Relaxed surfaces of WCa3O6 (Pc)

Miller indices refer to the conventional cell with roughly a = 5.6 Å, b = 5.8 Å, c = 16.1 Å, beta = 90.3°. A slab's termination, or an adsorbate's site, needn't be the most stable one. Unless it was free, the lattice is the bulk crystal's, which may come from another functional.

A (012) slab (36 Ca, 72 O and 12 W atoms), relaxed in r2SCAN+U with the first 44 atoms held:
120
Lattice="5.615 0 0 0.0394 19.8411 0 0 0 29.1488" pbc="T T F"
Ca 0.008 3.578 12.234
Ca 2.791 8.503 12.215
Ca 0.028 13.455 12.173
Ca 2.81 18.422 12.212
O 0.869 19.253 12.932
O 3.676 4.616 12.981
Ca 2.838 11.762 13.006
Ca 5.536 6.783 13.12
O 2.212 16.396 13.269
O 5.043 1.622 13.409
Ca 2.818 2.25 13.574
O 1.837 13.744 13.625
O 4.424 14.85 13.559
Ca 5.556 17.016 13.555
O 4.6 8.91 13.728
O 1.613 9.936 13.697
O 5.062 11.718 13.654
O 2.192 6.857 13.8
O 1.247 4.23 14.013
O 4.107 18.933 13.971
W 5.609 0.169 14.528
W 2.784 5.238 14.584
W 2.804 15.137 14.553
W 5.628 10.194 14.675
O 1.593 1.013 15.085
O 4.405 6.09 15.173
Ca 5.622 13.471 15.326
O 3.409 3.592 15.447
O 0.67 18.382 15.394
Ca 2.871 8.491 15.485
O 1.266 15.358 15.691
O 3.696 16.458 15.654
O 3.429 13.795 15.84
Ca 5.602 3.976 15.918
O 0.65 8.856 15.942
O 4.088 10.381 15.873
O 0.849 11.467 15.9
Ca 2.891 18.699 15.886
O 4.58 0.657 16.047
O 1.817 5.675 16.2
Ca 2.771 1.963 16.915
Ca 5.623 6.96 16.937
Ca 2.791 11.885 16.917
Ca 5.643 16.836 16.875
Ca 2.749 15.037 7.738
O 0.897 15.915 8.271
O 3.656 1.449 8.45
O 2.202 13.164 8.646
Ca 5.388 3.05 8.7
O 4.814 18.039 8.848
O 5.04 8.133 8.869
O 1.961 10.416 8.862
O 4.47 11.68 8.902
Ca 2.793 19.025 8.886
O 1.69 6.466 9.018
O 4.784 5.283 9.131
Ca 2.836 8.355 9.18
Ca 0.049 13.585 9.228
O 1.151 0.946 9.275
O 1.928 3.509 9.283
O 4.159 15.416 9.267
W 2.84 11.752 9.759
W 5.627 16.718 9.783
W 2.638 1.947 9.926
W 0.084 6.705 9.863
Ca 0.035 10.083 10.181
O 1.554 17.644 10.315
O 4.249 2.782 10.646
Ca 2.892 5.154 10.619
O 3.302 0.211 10.796
O 0.701 15.087 10.822
O 1.244 12 10.933
O 1.037 8.176 10.963
O 3.459 10.346 11.041
Ca 5.531 0.497 11.118
O 4.097 7.076 11.111
O 3.696 13.049 11.106
Ca 2.937 15.244 11.173
O 0.697 5.566 11.383
O 4.598 17.067 11.408
O 1.691 2.183 11.639
Ca 2.861 15.147 17.532
Ca 5.446 10.156 17.724
O 0.913 2.787 17.776
O 3.732 8.28 17.804
O 2.216 19.683 18.045
Ca 5.574 0.574 18.1
O 5.082 5.044 18.209
Ca 2.805 5.482 18.251
O 4.487 18.312 18.4
O 4.071 2.52 18.604
O 4.754 12.323 18.593
O 1.449 7.293 18.687
O 1.733 13.505 18.697
O 2.03 16.979 18.683
O 4.813 15.119 18.757
O 1.754 10.097 18.997
W 5.548 3.55 19.29
W 2.825 8.429 19.489
W 2.877 18.599 19.462
W 0.073 13.559 19.778
O 1.508 4.456 19.9
Ca 2.953 11.866 20.011
Ca 0.079 16.904 19.957
O 3.817 7.02 20.121
O 4.053 9.771 20.146
O 0.563 1.901 20.264
O 3.534 0.299 20.388
Ca 2.749 2.524 20.36
Ca 0.34 6.449 20.448
O 1.248 18.759 20.478
Ca 2.964 15.328 20.572
O 4.523 4.015 20.737
O 0.821 14.982 20.817
O 3.688 17.476 20.808
O 0.873 12.244 20.862
O 4.159 13.52 20.897
O 1.642 8.298 21.036
Ca 0.422 10.095 20.952
Ca 5.436 0.232 21.396

A (010) slab (24 Ca, 48 O and 8 W atoms), relaxed in r2SCAN+U with the first 44 atoms held:
80
Lattice="5.615 0 0 0.0394 16.1085 0 0 0 29.4604" pbc="T T F"
Ca 2.791 0.06 11.836
W 2.804 4.08 11.815
Ca 2.81 8.114 11.833
W 2.824 12.134 11.853
O 3.429 2.24 12.076
Ca 5.556 6.189 12.102
Ca 0.027 10.331 12.199
O 2.232 13.906 12.161
O 4.444 12.482 12.828
O 1.266 3.595 12.868
O 0.869 8.369 12.902
O 4.639 15.615 13.302
O 1.857 11.546 13.42
O 3.696 4.511 13.48
O 4.107 7.502 13.559
O 1.613 0.358 13.876
Ca 2.838 2.244 14.38
O 0.67 6.224 14.393
Ca 2.911 14.249 14.484
W 0.033 8.051 14.64
O 5.082 9.884 14.579
Ca 0.028 4.104 14.693
Ca 0.048 12.158 14.768
W 0.053 16.105 14.82
O 5.062 1.83 14.881
Ca 2.891 6.194 14.977
Ca 2.858 10.298 15.08
O 0.69 14.279 15.068
O 1.632 8.412 15.585
O 4.127 15.557 15.902
O 1.837 3.492 16.04
O 3.716 12.565 15.98
O 4.619 7.561 16.159
O 0.849 0.315 16.558
O 4.424 4.428 16.632
O 1.286 11.649 16.592
Ca 0.007 2.277 17.261
O 2.212 5.852 17.299
O 3.449 10.294 17.384
Ca 5.575 14.243 17.358
Ca 2.791 0.06 17.628
W 2.804 4.08 17.607
Ca 2.81 8.114 17.625
W 2.824 12.134 17.645
O 4.607 15.246 7.604
O 1.601 0.207 7.942
W 5.605 0 8.801
O 4.985 1.727 8.795
Ca 2.849 14.52 8.879
Ca 2.738 1.766 9.162
Ca 5.56 12.243 9.194
O 0.681 14.188 9.36
O 3.677 12.692 10.184
O 4.169 15.741 10.168
O 1.921 3.484 10.267
O 1.055 0.458 10.513
O 1.231 11.626 10.817
O 4.438 4.521 10.974
Ca 5.62 2.529 11.139
O 2.169 5.935 11.602
O 3.495 10.279 11.554
Ca 5.595 14.394 11.564
O 3.475 2.225 17.906
Ca 5.575 6.339 17.896
O 2.189 13.989 17.859
Ca 5.64 10.583 18.322
O 4.458 12.575 18.486
O 1.211 3.572 18.644
O 1.074 8.513 18.947
O 1.941 11.538 19.193
O 3.657 4.638 19.277
O 4.149 7.687 19.292
O 0.661 6.134 20.1
Ca 5.54 4.189 20.267
Ca 2.758 9.821 20.299
Ca 2.829 6.466 20.582
W 5.624 8.054 20.659
O 5.005 9.781 20.665
O 1.621 8.261 21.518
O 4.587 7.192 21.856

A (012) slab (36 Ca, 72 O and 12 W atoms), relaxed in r2SCAN+U with the first 44 atoms held:
120
Lattice="5.615 0 0 0.0394 19.8411 0 0 0 29.1882" pbc="T T F"
Ca 0.028 13.455 12.212
Ca 0.008 3.578 12.274
Ca 2.791 8.503 12.254
Ca 2.81 18.422 12.252
O 3.676 4.616 13.021
Ca 2.838 11.762 13.045
O 0.869 19.253 12.971
Ca 5.536 6.783 13.16
O 2.212 16.396 13.308
O 5.043 1.622 13.448
Ca 2.818 2.25 13.613
O 4.424 14.85 13.598
Ca 5.556 17.016 13.594
O 1.613 9.936 13.736
O 5.062 11.718 13.693
O 1.837 13.744 13.664
O 2.192 6.857 13.839
O 4.6 8.91 13.768
O 4.107 18.933 14.01
O 1.247 4.23 14.052
W 5.609 0.169 14.568
W 2.784 5.238 14.624
W 2.804 15.137 14.593
W 5.628 10.194 14.714
O 1.593 1.013 15.124
O 4.405 6.09 15.212
Ca 5.622 13.471 15.365
O 0.67 18.382 15.433
O 3.409 3.592 15.486
Ca 2.871 8.491 15.525
O 1.266 15.358 15.731
O 3.696 16.458 15.693
O 4.088 10.381 15.912
O 0.849 11.467 15.939
O 3.429 13.795 15.879
Ca 2.891 18.699 15.925
Ca 5.602 3.976 15.957
O 0.65 8.856 15.982
O 4.58 0.657 16.087
O 1.817 5.675 16.239
Ca 5.643 16.836 16.915
Ca 2.771 1.963 16.954
Ca 5.623 6.96 16.976
Ca 2.791 11.885 16.956
Ca 0.067 9.975 7.849
O 0.407 15.49 8.102
Ca 2.556 15.725 8.267
O 3.583 1.494 8.412
O 4.243 17.481 8.552
Ca 5.369 2.978 8.707
O 5.039 8.136 8.693
O 2.017 10.37 8.674
O 2.295 13.108 8.67
Ca 2.761 19.157 8.774
O 4.527 11.492 8.856
O 1.693 6.544 8.986
O 4.788 5.309 9.096
Ca 0.033 13.517 9.161
O 1.073 0.994 9.307
O 1.9 3.55 9.3
Ca 2.894 8.372 9.385
O 4.046 15.093 9.648
O 1.4 17.468 9.606
W 2.84 11.752 9.75
W 5.391 16.521 9.652
W 2.593 1.977 9.949
W 0.102 6.677 9.854
O 4.219 2.814 10.634
O 3.278 0.193 10.729
Ca 2.93 5.112 10.713
O 0.803 15.038 10.715
O 1.273 11.941 10.913
O 4.103 7.142 11.025
O 1 8.221 10.962
O 3.372 10.213 10.988
O 3.767 12.811 11.087
Ca 5.492 0.58 11.302
O 0.687 5.595 11.315
O 4.644 17.096 11.294
Ca 5.589 10.124 11.371
Ca 2.901 15.068 11.509
O 1.695 2.206 11.63
O 1.002 3.029 17.663
O 3.725 8.115 17.713
Ca 2.817 15.223 17.757
Ca 5.484 10.143 17.889
O 2.135 19.737 17.921
O 5.085 5.141 18.225
O 4.323 18.153 18.23
O 1.745 17.071 18.332
Ca 2.844 5.541 18.411
O 2.104 10.204 18.434
O 4.64 12.323 18.455
O 1.621 13.365 18.549
O 4.991 15.04 18.481
Ca 5.47 0.308 18.615
O 4.168 2.47 18.622
O 1.282 7.549 18.853
W 0.093 3.425 19.297
W 2.792 8.6 19.382
W 2.702 18.596 19.369
W 5.6 13.571 19.563
O 1.549 4.499 19.935
O 4.299 9.79 19.878
Ca 5.539 16.935 19.908
Ca 2.83 11.778 19.968
O 0.759 1.945 20.13
O 3.582 0.118 20.179
O 3.592 7.131 20.177
O 1.102 18.803 20.233
Ca 5.62 6.224 20.28
Ca 2.956 2.386 20.5
O 3.355 17.15 20.542
O 4.592 4.099 20.649
O 0.732 12.189 20.731
O 4.02 13.556 20.706
O 0.722 14.94 20.73
O 1.935 9.222 20.964
Ca 2.776 15.227 21.318
Ca 0.119 10.249 21.385

A (001) slab (12 Ca, 24 O and 4 W atoms), relaxed in r2SCAN+U with the first 17 atoms held:
40
Lattice="5.615 0 0 0 5.7919 0 0 0 29.6563" pbc="T T F"
W 2.765 2.877 11.842
Ca 5.603 5.754 11.818
O 1.227 3.93 12.327
O 1.797 1.31 12.43
Ca 5.582 2.531 13.645
O 3.39 3.138 13.682
Ca 2.799 5.442 13.678
O 5.023 0.151 14.092
O 0.81 1.828 15.607
O 1.573 4.937 15.564
W 5.589 0.09 15.925
Ca 2.751 2.897 15.862
O 4.56 4.364 16.415
O 4.048 1.172 16.474
O 0.611 0.338 17.752
Ca 5.497 2.628 17.787
Ca 2.832 5.545 17.782
O 0.842 4.393 7.078
O 1.505 1.129 7.671
Ca 2.709 3.039 7.713
W 0.165 5.747 8.065
O 4.546 1.436 8.275
O 4.175 4.646 8.396
Ca 2.983 0.367 9.73
O 0.793 5.346 9.724
Ca 5.417 3.098 9.802
O 2.139 2.631 10.016
O 3.742 4.468 11.313
O 4.328 1.804 11.376
O 2.13 3.253 18.003
O 3.562 1.272 19.404
O 4.316 3.92 19.437
Ca 5.561 0.1 19.904
W 2.681 2.961 19.855
O 1.047 2.04 20.196
O 1.81 4.59 20.373
Ca 2.929 0.366 21.638
O 3.255 2.653 21.64
Ca 5.388 3.411 21.591
O 4.929 5.5 21.988

A (110) slab (36 Ca, 72 O and 12 W atoms), relaxed in r2SCAN+U with the first 40 atoms held:
120
Lattice="8.0669 0 0 0.0275 16.1085 0 0 0 26.0576" pbc="T T F"
O 6.427 7.726 11.544
O 4.491 10.243 11.541
O 2.497 3.53 11.691
O 0.54 6.211 11.702
O 6.126 12.5 11.814
O 2.155 0.538 11.927
O 0.771 14.265 11.912
O 4.947 2.188 11.997
Ca 0.272 3.936 12.246
W 4.313 3.96 12.211
W 0.19 8.044 12.154
Ca 4.308 7.98 12.194
Ca 0.231 11.99 12.194
W 4.3 12.014 12.184
Ca 4.324 16.034 12.196
W 0.333 16.098 12.279
O 7.636 9.87 12.442
O 3.691 5.8 12.481
O 1.996 8.533 12.473
O 6.112 4.548 12.608
O 2.472 11.666 12.668
O 4.052 13.853 12.818
O 6.609 15.736 12.769
O 0.04 1.814 12.912
Ca 2.192 1.848 13.983
O 7.822 7.679 13.959
O 4.874 11.581 13.982
Ca 2.09 13.815 13.97
Ca 6.118 13.847 13.997
Ca 6.141 1.842 14.1
O 3.885 3.609 14.052
O 0.999 15.776 14.088
O 4.644 8.588 14.327
O 0.72 4.441 14.406
Ca 2.59 9.901 14.356
Ca 6.509 9.896 14.443
O 8.007 12.599 14.431
O 4.09 0.475 14.516
Ca 2.6 5.759 14.477
Ca 6.607 5.792 14.484
O 2.949 7.938 7.19
O 5.808 0.2 7.319
O 6.84 4.1 7.329
O 0.327 10.385 7.484
O 1.963 12.525 7.887
Ca 4.412 4.019 8.049
Ca 0.338 8.091 8.046
Ca 4.163 11.926 8.106
Ca 0.079 16.069 8.051
O 0.365 2.137 8.296
O 4.432 14.206 8.251
W 0.194 4.008 8.408
W 4.217 7.983 8.429
O 6.081 8.319 8.368
W 0.296 11.919 8.398
W 4.447 16.045 8.422
O 2.111 4.031 8.477
O 4.64 6.166 8.471
O 2.527 16.015 8.513
O 0.314 5.889 8.715
O 6.459 11.824 8.68
O 8.035 13.879 8.674
O 4.277 1.835 8.795
O 4.014 9.86 8.81
Ca 2.1 14.041 9.798
Ca 2.163 1.892 9.913
Ca 6.099 13.735 9.938
O 7.581 3.803 10.103
O 3.396 7.74 10.089
O 0.766 11.476 10.075
O 5.188 15.868 10.091
Ca 6.208 1.953 10.182
Ca 6.439 5.919 10.23
Ca 6.393 9.835 10.198
Ca 2.407 5.683 10.289
O 0.473 8.616 10.259
O 8.003 0.395 10.446
O 4.674 4.28 10.353
O 3.819 12.585 10.411
Ca 2.421 9.87 10.506
O 0.596 10.2 15.644
O 6.61 3.567 15.757
O 2.591 7.593 15.806
O 1.019 2.181 15.945
O 4.82 6.257 15.876
O 2.191 12.495 15.862
O 5.006 14.251 15.95
O 6.291 0.566 15.977
Ca 0.434 7.898 16.208
W 4.412 8.111 16.186
W 0.366 12.047 16.204
Ca 4.398 12.009 16.211
W 0.352 3.936 16.276
Ca 0.392 15.935 16.259
Ca 4.349 3.879 16.432
O 3.717 9.885 16.382
W 4.465 16.098 16.36
O 6.253 8.533 16.528
O 2.155 4.62 16.566
O 7.773 5.792 16.589
O 6.619 11.571 16.636
O 2.698 15.548 16.717
O 4.067 1.753 17.032
O 0.059 13.756 16.961
Ca 1.934 1.817 18.04
Ca 6.029 6.173 18.024
O 0.901 11.499 18.029
Ca 2.295 13.679 18.017
Ca 5.986 13.76 18.011
Ca 6.542 1.579 18.065
O 0.134 3.468 18.065
Ca 2.623 6.157 18.124
O 4.184 7.875 18.064
Ca 7.289 9.924 18.115
O 5.118 15.763 18.136
Ca 2.566 9.954 18.292
O 0.304 0.487 18.394
O 4.404 4.898 18.437
O 0.868 8.476 18.36
O 4.09 12.468 18.375
